Relaxed structures: Pm-3m Ti3AlC(100) on P42/nmc Zn3P2(001)

4 cells of Ti3AlC(100) on 1 of Zn3P2(001), with [001] along [100]; the film is strained by −4.0% and −4.0% in the plane and +2.7% along its normal. The learned potential PET-MAD placed the film on the substrate, for up to three pairs of terminations. DFT then relaxed up to 6 Å on each side of the interface, with the rest of the substrate held and the rest of the film rigid, and the same atoms of each slab alone.

The interface (12 Al, 12 C, 32 P, 36 Ti and 48 Zn atoms), relaxed in r2SCAN+rVV10:
140
Lattice="7.9961 0 0 0 7.9961 0 0 0 48" pbc="T T F"
P 7.993 0.004 6.752
P 7.992 4 6.887
Zn 7.965 1.978 7.881
Zn 7.981 6.024 7.882
Zn 1.621 0.005 8.526
Zn 6.363 0.002 8.533
Zn 1.565 3.997 8.73
Zn 6.416 4 8.734
P 2.014 1.952 9.78
P 5.978 1.953 9.786
P 2.012 6.046 9.774
P 5.979 6.045 9.784
Zn 3.992 2.251 11.01
Zn 3.991 5.737 11.001
Zn 0.001 2.228 11.081
Zn 0.004 5.765 11.079
Zn 1.975 7.991 11.447
Zn 6.022 7.989 11.449
P 3.998 0 12.549
P 0 0 12.64
P 3.998 3.998 12.563
P 0 3.998 12.654
Zn 2.025 3.998 13.772
Zn 5.971 3.998 13.772
Zn 3.998 1.739 14.121
Zn 3.998 6.257 14.121
Zn 0 1.738 14.222
Zn 0 6.259 14.222
P 2.03 2.03 15.428
P 5.967 2.03 15.428
P 2.03 5.967 15.428
P 5.967 5.967 15.428
Zn 1.738 0 16.635
Zn 6.259 0 16.635
Zn 1.739 3.998 16.735
Zn 6.257 3.998 16.735
Zn 3.998 2.025 17.084
Zn 3.998 5.971 17.084
P 0 0 18.216
P 3.998 0 18.202
P 0 3.998 18.308
P 3.998 3.998 18.293
Zn 0 1.973 19.425
Zn 0 6.023 19.425
Zn 2.259 0 19.774
Zn 5.737 0 19.774
Zn 2.261 3.998 19.875
Zn 5.736 3.998 19.875
P 1.969 1.969 21.081
P 6.028 1.969 21.081
P 1.969 6.028 21.081
P 6.028 6.028 21.081
Zn 3.998 2.261 22.288
Zn 3.998 5.736 22.288
Zn 0 2.259 22.389
Zn 0 5.737 22.389
Zn 1.973 0 22.738
Zn 6.023 0 22.738
P 3.998 0 23.855
P 0.057 3.986 23.936
P 0.036 7.92 23.919
P 3.793 3.991 23.974
Zn 5.979 3.913 24.909
Zn 4.408 6.102 25.061
Zn 0.167 1.831 25.316
Zn 3.903 1.795 25.37
Zn 1.855 4.17 25.483
Zn 0.286 6.739 25.901
P 6.032 1.964 26.444
P 6.147 5.864 26.513
P 1.93 1.966 27.015
P 1.885 5.854 27.38
Zn 6.662 0.015 27.675
Zn 6.681 3.867 27.737
Zn 4.183 6.019 27.852
Zn 4.12 2.009 27.985
Zn 1.065 0.102 28.361
Zn 1.072 3.762 28.434
P 4.816 3.987 29.328
P 4.824 7.948 29.272
Ti 0.955 5.929 30.024
Ti 7.002 3.962 30.501
Ti 7.03 7.94 30.472
Ti 0.892 1.955 30.588
Ti 4.878 1.941 30.688
Ti 4.883 5.981 30.721
Ti 2.758 7.943 30.705
Ti 2.795 3.964 30.75
C 6.986 5.954 30.827
C 6.897 1.95 30.864
C 2.87 1.952 30.922
C 2.803 5.955 30.897
Ti 6.869 1.949 32.92
Al 0.863 3.937 32.942
Ti 6.907 5.959 32.879
Al 0.867 7.972 32.937
Ti 2.875 1.948 32.973
Al 4.879 3.958 32.985
Ti 2.847 5.962 32.952
Al 4.875 7.952 32.984
Ti 0.87 5.945 35.037
C 6.871 5.954 35.036
Ti 4.875 1.947 35.09
Ti 0.873 1.965 35.083
C 2.871 1.956 35.086
C 6.874 1.956 35.056
Ti 2.885 3.956 35.077
Ti 6.861 3.955 35.065
C 2.866 5.955 35.077
Ti 4.872 5.963 35.082
Ti 2.868 7.953 35.084
Ti 6.881 7.952 35.064
Ti 2.874 1.956 37.202
Ti 6.872 1.956 37.202
Al 0.873 3.956 37.181
Al 4.871 3.956 37.181
Ti 2.874 5.954 37.202
Ti 6.872 5.954 37.202
Al 0.873 7.954 37.181
Al 4.871 7.954 37.181
Ti 0.871 1.954 39.322
C 2.87 1.954 39.315
Ti 4.869 1.954 39.322
C 6.868 1.954 39.315
Ti 2.876 3.953 39.322
Ti 6.874 3.953 39.322
Ti 0.871 5.952 39.322
C 2.87 5.952 39.315
Ti 4.869 5.952 39.322
C 6.868 5.952 39.315
Ti 2.876 7.951 39.322
Ti 6.874 7.951 39.322
Ti 2.871 1.957 41.39
Ti 6.87 1.957 41.39
Al 0.875 3.957 41.356
Al 4.873 3.957 41.356
Ti 2.871 5.955 41.39
Ti 6.87 5.955 41.39
Al 0.875 7.955 41.356
Al 4.873 7.955 41.356

The slab of P42/nmc Zn3P2(001) alone (32 P and 48 Zn atoms), relaxed in r2SCAN+rVV10:
80
Lattice="7.9961 0 0 0 7.9961 0 0 0 38.4" pbc="T T F"
P 7.993 0.004 7.686
P 7.992 4 7.821
Zn 7.965 1.978 8.816
Zn 7.981 6.024 8.817
Zn 1.621 0.005 9.46
Zn 6.363 0.002 9.467
Zn 1.565 3.997 9.665
Zn 6.416 4 9.669
P 2.014 1.952 10.715
P 5.978 1.953 10.72
P 2.012 6.046 10.709
P 5.979 6.045 10.719
Zn 3.992 2.251 11.945
Zn 3.991 5.737 11.936
Zn 0.001 2.228 12.015
Zn 0.004 5.765 12.014
Zn 1.975 7.991 12.382
Zn 6.022 7.989 12.383
P 3.998 0 13.484
P 3.998 3.998 13.498
P 0 0 13.575
P 0 3.998 13.589
Zn 2.025 3.998 14.707
Zn 5.971 3.998 14.707
Zn 3.998 1.739 15.056
Zn 3.998 6.257 15.056
Zn 0 1.738 15.156
Zn 0 6.259 15.156
P 2.03 2.03 16.363
P 5.967 2.03 16.363
P 2.03 5.967 16.363
P 5.967 5.967 16.363
Zn 1.738 0 17.569
Zn 6.259 0 17.569
Zn 1.739 3.998 17.67
Zn 6.257 3.998 17.67
Zn 3.998 2.025 18.019
Zn 3.998 5.971 18.019
P 3.998 0 19.137
P 0 0 19.151
P 0 3.998 19.242
P 3.998 3.998 19.228
Zn 0 1.973 20.36
Zn 0 6.023 20.36
Zn 2.259 0 20.709
Zn 5.737 0 20.709
Zn 2.261 3.998 20.81
Zn 5.736 3.998 20.81
P 1.969 1.969 22.016
P 6.028 1.969 22.016
P 1.969 6.028 22.016
P 6.028 6.028 22.016
Zn 3.998 2.261 23.222
Zn 3.998 5.736 23.222
Zn 0 2.259 23.323
Zn 0 5.737 23.323
Zn 1.973 0 23.672
Zn 6.023 0 23.672
P 3.998 0 24.79
P 4.045 4.012 24.807
P 0.009 4.006 24.865
P 7.992 7.976 24.882
Zn 2.037 4.004 25.915
Zn 6.016 4.063 26.021
Zn 4.017 1.796 26.356
Zn 7.882 1.771 26.415
Zn 4.056 6.245 26.399
Zn 7.964 6.302 26.532
P 1.921 2.017 27.55
P 5.968 2.067 27.707
P 6.013 5.935 27.735
P 1.999 5.96 27.671
Zn 2.595 0.095 28.568
Zn 5.48 0.008 28.651
Zn 2.474 3.851 28.777
Zn 5.463 3.996 28.919
Zn 2.921 5.983 30.016
Zn 3.405 1.975 30.541
P 4.047 7.876 30.517
P 3.959 4.093 30.726

The strained slab of Pm-3m Ti3AlC(100) alone (12 Al, 12 C and 36 Ti atoms), relaxed in r2SCAN+rVV10:
60
Lattice="7.9961 0 0 0 7.9961 0 0 0 24" pbc="T T F"
C 2.89 1.959 6.615
C 6.888 1.959 6.616
C 2.889 5.958 6.616
C 6.888 5.958 6.615
Ti 0.891 1.89 6.95
Ti 4.889 2.029 6.947
Ti 2.82 3.959 6.942
Ti 6.957 3.959 6.941
Ti 4.888 5.89 6.947
Ti 0.89 6.028 6.95
Ti 2.958 7.957 6.954
Ti 6.819 7.957 6.954
Al 0.891 3.959 8.936
Al 4.888 3.96 8.936
Al 0.89 7.958 8.94
Al 4.889 7.957 8.939
Ti 2.89 1.963 8.953
Ti 6.887 1.963 8.954
Ti 2.89 5.956 8.953
Ti 6.888 5.955 8.953
Ti 0.889 1.854 11.079
C 2.888 1.96 11.086
C 6.886 1.96 11.086
Ti 4.888 2.065 11.079
Ti 2.785 3.959 11.081
Ti 6.994 3.958 11.081
Ti 4.888 5.852 11.079
C 2.889 5.958 11.086
C 6.887 5.957 11.086
Ti 0.89 6.063 11.078
Ti 2.996 7.957 11.077
Ti 6.782 7.957 11.077
Ti 2.891 1.959 13.217
Ti 6.889 1.959 13.217
Al 0.89 3.96 13.196
Al 4.888 3.96 13.196
Ti 2.891 5.957 13.217
Ti 6.889 5.957 13.217
Al 0.89 7.958 13.196
Al 4.888 7.958 13.196
Ti 0.888 1.957 15.337
C 2.887 1.958 15.33
Ti 4.886 1.957 15.337
C 6.885 1.958 15.33
Ti 2.893 3.957 15.336
Ti 6.891 3.957 15.336
Ti 0.888 5.955 15.337
C 2.887 5.956 15.33
Ti 4.886 5.955 15.337
C 6.885 5.956 15.33
Ti 2.893 7.955 15.336
Ti 6.891 7.955 15.336
Ti 2.889 1.961 17.404
Ti 6.887 1.961 17.404
Al 0.892 3.96 17.371
Al 4.89 3.96 17.371
Ti 2.889 5.959 17.404
Ti 6.887 5.959 17.404
Al 0.892 7.958 17.371
Al 4.89 7.958 17.371

The interface (12 Al, 12 C, 32 P, 36 Ti and 48 Zn atoms), relaxed in r2SCAN+rVV10:
140
Lattice="7.9961 0 0 0 7.9961 0 0 0 48" pbc="T T F"
P 7.993 0.004 6.621
P 7.992 4 6.756
Zn 7.965 1.978 7.75
Zn 7.981 6.024 7.751
Zn 1.621 0.005 8.395
Zn 6.363 0.002 8.402
Zn 1.565 3.997 8.599
Zn 6.416 4 8.604
P 2.014 1.952 9.649
P 2.012 6.046 9.643
P 5.978 1.953 9.655
P 5.979 6.045 9.654
Zn 0.001 2.228 10.95
Zn 3.992 2.251 10.88
Zn 3.991 5.737 10.871
Zn 0.004 5.765 10.948
Zn 1.975 7.991 11.316
Zn 6.022 7.989 11.318
P 3.998 0 12.418
P 3.998 3.998 12.433
P 0 0 12.509
P 0 3.998 12.524
Zn 2.025 3.998 13.641
Zn 5.971 3.998 13.641
Zn 3.998 1.739 13.99
Zn 3.998 6.257 13.99
Zn 0 1.738 14.091
Zn 0 6.259 14.091
P 2.03 2.03 15.297
P 5.967 2.03 15.297
P 2.03 5.967 15.297
P 5.967 5.967 15.297
Zn 1.738 0 16.504
Zn 6.259 0 16.504
Zn 1.739 3.998 16.605
Zn 6.257 3.998 16.605
Zn 3.998 2.025 16.953
Zn 3.998 5.971 16.953
P 0 0 18.086
P 3.998 0 18.071
P 0 3.998 18.177
P 3.998 3.998 18.162
Zn 0 1.973 19.294
Zn 0 6.023 19.294
Zn 2.259 0 19.643
Zn 5.737 0 19.643
Zn 2.261 3.998 19.744
Zn 5.736 3.998 19.744
P 1.969 1.969 20.951
P 6.028 1.969 20.951
P 1.969 6.028 20.951
P 6.028 6.028 20.951
Zn 3.998 2.261 22.157
Zn 3.998 5.736 22.157
Zn 0 2.259 22.258
Zn 0 5.737 22.258
Zn 1.973 0 22.607
Zn 6.023 0 22.607
P 3.998 0 23.724
P 3.936 4.002 23.745
P 7.991 3.998 23.807
P 0.002 7.992 23.756
Zn 5.934 3.968 24.913
Zn 1.987 3.993 25.043
Zn 7.846 1.702 25.341
Zn 7.815 6.223 25.283
Zn 3.927 1.667 25.406
Zn 3.896 6.295 25.384
P 1.869 2.007 26.521
P 1.834 6.001 26.549
P 5.91 2.028 26.593
P 5.885 5.958 26.578
Zn 6.645 7.977 27.567
Zn 6.646 4.004 27.673
Zn 1.126 4.046 28.171
Zn 1.107 7.925 28.2
Zn 2.799 5.974 28.641
Zn 2.63 1.996 28.66
P 5.087 7.989 29.52
P 5.075 3.99 29.555
Ti 7.333 3.987 30.481
Ti 7.328 7.991 30.48
Ti 2.927 3.983 30.569
Ti 2.929 7.995 30.555
Al 5.117 1.984 30.739
Al 1.137 5.99 30.717
Al 5.125 5.997 30.736
Al 1.133 1.989 30.771
Ti 5.14 4 32.557
C 7.137 3.99 32.605
Ti 5.14 7.978 32.568
C 7.137 7.988 32.604
Ti 3.11 1.99 32.735
Ti 7.15 1.991 32.687
C 3.144 3.991 32.671
Ti 3.088 5.989 32.723
Ti 7.172 5.989 32.676
C 3.144 7.987 32.666
Ti 1.137 3.987 32.784
Ti 1.138 7.99 32.78
Al 1.129 1.99 34.828
Al 5.144 1.991 34.795
Ti 3.189 3.992 34.799
Ti 7.084 3.993 34.776
Al 1.129 5.989 34.828
Al 5.143 5.989 34.79
Ti 3.188 7.986 34.799
Ti 7.085 7.985 34.776
Ti 3.139 1.991 36.927
Ti 7.138 1.991 36.927
Ti 1.135 3.989 36.927
C 3.135 3.99 36.922
Ti 5.133 3.989 36.927
C 7.133 3.99 36.922
Ti 3.139 5.989 36.927
Ti 7.138 5.989 36.927
Ti 1.135 7.987 36.927
C 3.135 7.988 36.922
Ti 5.133 7.987 36.927
C 7.133 7.988 36.922
Ti 3.138 3.993 39.039
Ti 7.136 3.993 39.039
Ti 3.138 7.991 39.039
Ti 7.136 7.991 39.039
Al 1.138 1.994 39.071
Al 5.136 1.994 39.071
Al 1.138 5.992 39.071
Al 5.136 5.992 39.071
Ti 3.138 1.992 41.039
Ti 7.136 1.992 41.039
Ti 1.139 3.994 41.042
Ti 5.137 3.994 41.042
Ti 3.138 5.99 41.039
Ti 7.136 5.99 41.039
Ti 1.139 7.992 41.042
Ti 5.137 7.992 41.042
C 3.138 3.992 41.431
C 7.136 3.992 41.431
C 3.138 7.99 41.431
C 7.136 7.99 41.431

The strained slab of Pm-3m Ti3AlC(100) alone (12 Al, 12 C and 36 Ti atoms), relaxed in r2SCAN+rVV10:
60
Lattice="7.9961 0 0 0 7.9961 0 0 0 24" pbc="T T F"
Al 1.082 1.99 6.636
Al 5.08 1.991 6.637
Ti 3.081 3.99 6.565
Ti 7.078 3.99 6.565
Al 1.082 5.989 6.636
Al 5.08 5.988 6.636
Ti 3.081 7.988 6.565
Ti 7.078 7.988 6.565
Ti 3.077 1.99 8.642
Ti 7.084 1.99 8.642
Ti 1.081 3.993 8.641
Ti 5.079 3.986 8.642
Ti 3.084 5.988 8.642
Ti 7.076 5.988 8.642
Ti 1.081 7.984 8.64
Ti 5.079 7.992 8.642
C 3.08 3.989 8.659
C 7.078 3.989 8.659
C 3.08 7.987 8.659
C 7.078 7.987 8.659
Al 1.082 1.99 10.781
Al 5.079 1.99 10.781
Ti 3.081 3.989 10.77
Ti 7.08 3.989 10.77
Al 1.081 5.988 10.78
Al 5.08 5.988 10.781
Ti 3.081 7.987 10.77
Ti 7.08 7.987 10.77
Ti 3.083 1.99 12.905
Ti 7.081 1.99 12.905
Ti 1.079 3.988 12.905
C 3.078 3.989 12.899
Ti 5.077 3.988 12.905
C 7.076 3.989 12.899
Ti 3.083 5.988 12.905
Ti 7.081 5.988 12.905
Ti 1.079 7.986 12.905
C 3.078 7.987 12.899
Ti 5.077 7.986 12.905
C 7.076 7.987 12.899
Al 1.082 1.993 15.049
Al 5.08 1.993 15.049
Ti 3.081 3.992 15.016
Ti 7.079 3.992 15.016
Al 1.082 5.991 15.049
Al 5.08 5.991 15.049
Ti 3.081 7.99 15.016
Ti 7.079 7.99 15.016
Ti 3.081 1.991 17.017
Ti 7.079 1.991 17.017
Ti 1.083 3.993 17.019
Ti 5.081 3.993 17.019
Ti 3.081 5.989 17.017
Ti 7.079 5.989 17.017
Ti 1.083 7.991 17.019
Ti 5.081 7.991 17.019
C 3.082 3.991 17.408
C 7.08 3.991 17.408
C 3.082 7.989 17.408
C 7.08 7.989 17.408

The interface (12 Al, 12 C, 32 P, 36 Ti and 48 Zn atoms), relaxed in r2SCAN+rVV10:
140
Lattice="7.9961 0 0 0 7.9961 0 0 0 50.4" pbc="T T F"
Zn 3.955 2.055 7.557
Zn 3.955 5.951 7.564
P 4.019 0.007 8.201
P 3.979 4.002 8.473
Zn 2.386 0.01 9.896
Zn 5.632 7.995 9.906
Zn 2.355 3.998 10.203
Zn 5.621 3.991 10.188
P 1.954 1.931 11.082
P 6.042 1.932 11.081
P 1.967 6.073 11.073
P 6.049 6.056 11.071
Zn 3.997 2.2 12.317
Zn 0.009 5.717 12.336
Zn 4.007 5.79 12.311
Zn -0.001 2.267 12.351
Zn 1.973 7.982 12.787
Zn 6.023 7.983 12.786
P 0 0 13.946
P 3.998 0 13.855
P 3.998 3.998 13.869
P 0 3.998 13.96
Zn 2.025 3.998 15.078
Zn 5.971 3.998 15.078
Zn 3.998 1.739 15.427
Zn 3.998 6.257 15.427
Zn 0 1.738 15.528
Zn 0 6.259 15.528
P 2.03 2.03 16.734
P 5.967 2.03 16.734
P 2.03 5.967 16.734
P 5.967 5.967 16.734
Zn 1.738 0 17.941
Zn 6.259 0 17.941
Zn 1.739 3.998 18.041
Zn 6.257 3.998 18.041
Zn 3.998 2.025 18.39
Zn 3.998 5.971 18.39
P 0 0 19.522
P 3.998 0 19.508
P 0 3.998 19.613
P 3.998 3.998 19.599
Zn 0 1.973 20.731
Zn 0 6.023 20.731
Zn 2.259 0 21.08
Zn 5.737 0 21.08
Zn 2.261 3.998 21.181
Zn 5.736 3.998 21.181
P 1.969 1.969 22.387
P 6.028 1.969 22.387
P 1.969 6.028 22.387
P 6.028 6.028 22.387
Zn 3.998 2.261 23.594
Zn 3.998 5.736 23.594
Zn 0 2.259 23.694
Zn 0 5.737 23.694
Zn 1.973 0 24.043
Zn 6.023 0 24.043
P 4.117 3.998 25.149
P 3.998 0 25.161
P 7.973 0 25.274
P 7.869 3.998 25.28
Zn 2.03 4 26.049
Zn 4.211 1.722 26.73
Zn 5.917 3.998 26.694
Zn 4.211 6.275 26.731
Zn 7.782 1.802 26.835
Zn 7.781 6.196 26.837
P 2.097 2.047 27.745
P 2.096 5.948 27.745
P 5.934 2.013 28.296
P 5.933 5.982 28.298
Zn 1.289 0 28.384
Zn 1.517 3.998 28.805
Zn 5.479 3.995 29.726
Zn 5.385 7.995 29.715
Zn 3.13 1.945 29.944
Zn 3.13 6.035 29.945
P 0.654 7.984 30.571
P 0.698 3.985 30.93
Ti 0.758 1.858 32.05
Ti 4.773 1.976 31.953
Ti 4.773 5.994 31.953
Ti 0.758 6.113 32.049
Al 2.859 3.985 32.066
Al 6.632 3.986 32.147
Al 2.827 7.983 32.077
Al 6.673 7.984 32.13
C 4.731 1.985 34.115
Ti 6.732 1.987 34.132
Ti 0.8 3.985 34.125
Ti 4.672 3.985 34.137
C 4.731 5.985 34.115
Ti 6.732 5.984 34.132
Ti 2.737 1.934 34.157
C 0.735 1.991 34.163
C 0.735 5.979 34.162
Ti 2.737 6.036 34.156
Ti 0.739 7.983 34.221
Ti 4.735 7.983 34.164
Ti 0.732 2.003 36.286
Ti 4.737 2.001 36.273
Al 2.735 3.985 36.286
Al 6.73 3.985 36.272
Ti 0.732 5.967 36.286
Ti 4.737 5.97 36.273
Al 2.74 7.983 36.302
Al 6.726 7.983 36.29
C 0.732 1.987 38.409
Ti 2.731 1.986 38.415
C 4.73 1.987 38.409
Ti 6.729 1.986 38.415
Ti 0.737 3.986 38.415
Ti 4.735 3.986 38.415
C 0.732 5.985 38.409
Ti 2.731 5.984 38.415
C 4.73 5.985 38.409
Ti 6.729 5.984 38.415
Ti 0.737 7.984 38.415
Ti 4.735 7.984 38.415
Ti 0.735 1.989 40.527
Ti 4.733 1.989 40.527
Ti 0.735 5.987 40.527
Ti 4.733 5.987 40.527
Al 2.734 3.989 40.559
Al 6.732 3.989 40.559
Al 2.734 7.987 40.559
Al 6.732 7.987 40.559
Ti 2.734 1.99 42.53
Ti 6.732 1.99 42.53
Ti 0.735 3.987 42.527
Ti 4.733 3.987 42.527
Ti 2.734 5.988 42.53
Ti 6.732 5.988 42.53
Ti 0.735 7.985 42.527
Ti 4.733 7.985 42.527
C 0.735 1.988 42.919
C 4.733 1.988 42.919
C 0.735 5.986 42.919
C 4.733 5.986 42.919

The slab of P42/nmc Zn3P2(001) alone (32 P and 48 Zn atoms), relaxed in r2SCAN+rVV10:
80
Lattice="7.9961 0 0 0 7.9961 0 0 0 38.4" pbc="T T F"
Zn 3.955 2.055 7.442
Zn 3.955 5.951 7.449
P 4.019 0.007 8.087
P 3.979 4.002 8.358
Zn 2.386 0.01 9.781
Zn 5.632 7.995 9.792
Zn 2.355 3.998 10.088
Zn 5.621 3.991 10.074
P 1.954 1.931 10.968
P 6.042 1.932 10.967
P 1.967 6.073 10.959
P 6.049 6.056 10.956
Zn 3.997 2.2 12.202
Zn -0.001 2.267 12.236
Zn 0.009 5.717 12.221
Zn 4.007 5.79 12.196
Zn 1.973 7.982 12.672
Zn 6.023 7.983 12.671
P 3.998 0 13.74
P 0 0 13.831
P 0 3.998 13.845
P 3.998 3.998 13.755
Zn 2.025 3.998 14.963
Zn 5.971 3.998 14.963
Zn 3.998 1.739 15.312
Zn 3.998 6.257 15.312
Zn 0 1.738 15.413
Zn 0 6.259 15.413
P 2.03 2.03 16.619
P 5.967 2.03 16.619
P 2.03 5.967 16.619
P 5.967 5.967 16.619
Zn 1.738 0 17.826
Zn 6.259 0 17.826
Zn 1.739 3.998 17.927
Zn 6.257 3.998 17.927
Zn 3.998 2.025 18.275
Zn 3.998 5.971 18.275
P 0 0 19.408
P 3.998 0 19.393
P 0 3.998 19.499
P 3.998 3.998 19.484
Zn 0 1.973 20.616
Zn 0 6.023 20.616
Zn 2.259 0 20.965
Zn 5.737 0 20.965
Zn 2.261 3.998 21.066
Zn 5.736 3.998 21.066
P 1.969 1.969 22.273
P 6.028 1.969 22.273
P 1.969 6.028 22.273
P 6.028 6.028 22.273
Zn 3.998 2.261 23.479
Zn 3.998 5.736 23.479
Zn 0 2.259 23.58
Zn 0 5.737 23.58
Zn 1.973 0 23.928
Zn 6.023 0 23.928
P 3.998 0 25.046
P 3.987 4.009 25.05
P 7.947 4.01 25.13
P 7.994 7.988 25.142
Zn 1.993 3.993 26.17
Zn 5.938 4.056 26.275
Zn 4.106 1.752 26.627
Zn 7.974 1.82 26.667
Zn 7.929 6.207 26.711
Zn 4.02 6.335 26.72
P 2.097 2.022 27.817
P 2.019 5.962 27.925
P 5.989 2.071 27.966
P 5.932 5.935 27.988
Zn 1.403 0.092 28.81
Zn 6.48 0.006 28.895
Zn 1.547 3.862 29.035
Zn 6.481 4.003 29.176
Zn 1.071 5.988 30.267
P 7.931 7.88 30.746
Zn 0.574 1.98 30.77
P 0.018 4.099 30.956
